Relaxed structures from a DFT study of gaseous SiF2Br; name: bromodifluorosilyl radical

They can include metastable forms and fragments. An ion may have rearranged or come apart. Learned potentials proposed many of the starting structures.

The neutral form of SiF2Br (1 Br, 2 F and 1 Si atoms, doublet), relaxed in ωB97X-D3(BJ):
4
pbc="F F F"
Si -0.291 0.057 0.394
F 1.012 0.866 0.819
F -1.037 0.933 -0.705
Br 0.316 -1.856 -0.509

The cation of SiF2Br (1 Br, 2 F and 1 Si atoms, charge +1, singlet), relaxed in ωB97X-D3(BJ):
4
pbc="F F F"
Si -0.016 0.101 0.025
F 0.915 0.857 0.983
F -1.185 0.926 -0.527
Br 0.286 -1.884 -0.481

The anion of SiF2Br (1 Br, 2 F and 1 Si atoms, charge -1, singlet), relaxed in ωB97X-D3(BJ):
4
pbc="F F F"
Si -0.446 0.12 0.597
F 0.989 0.948 0.674
F -1.017 0.815 -0.797
Br 0.474 -1.883 -0.474
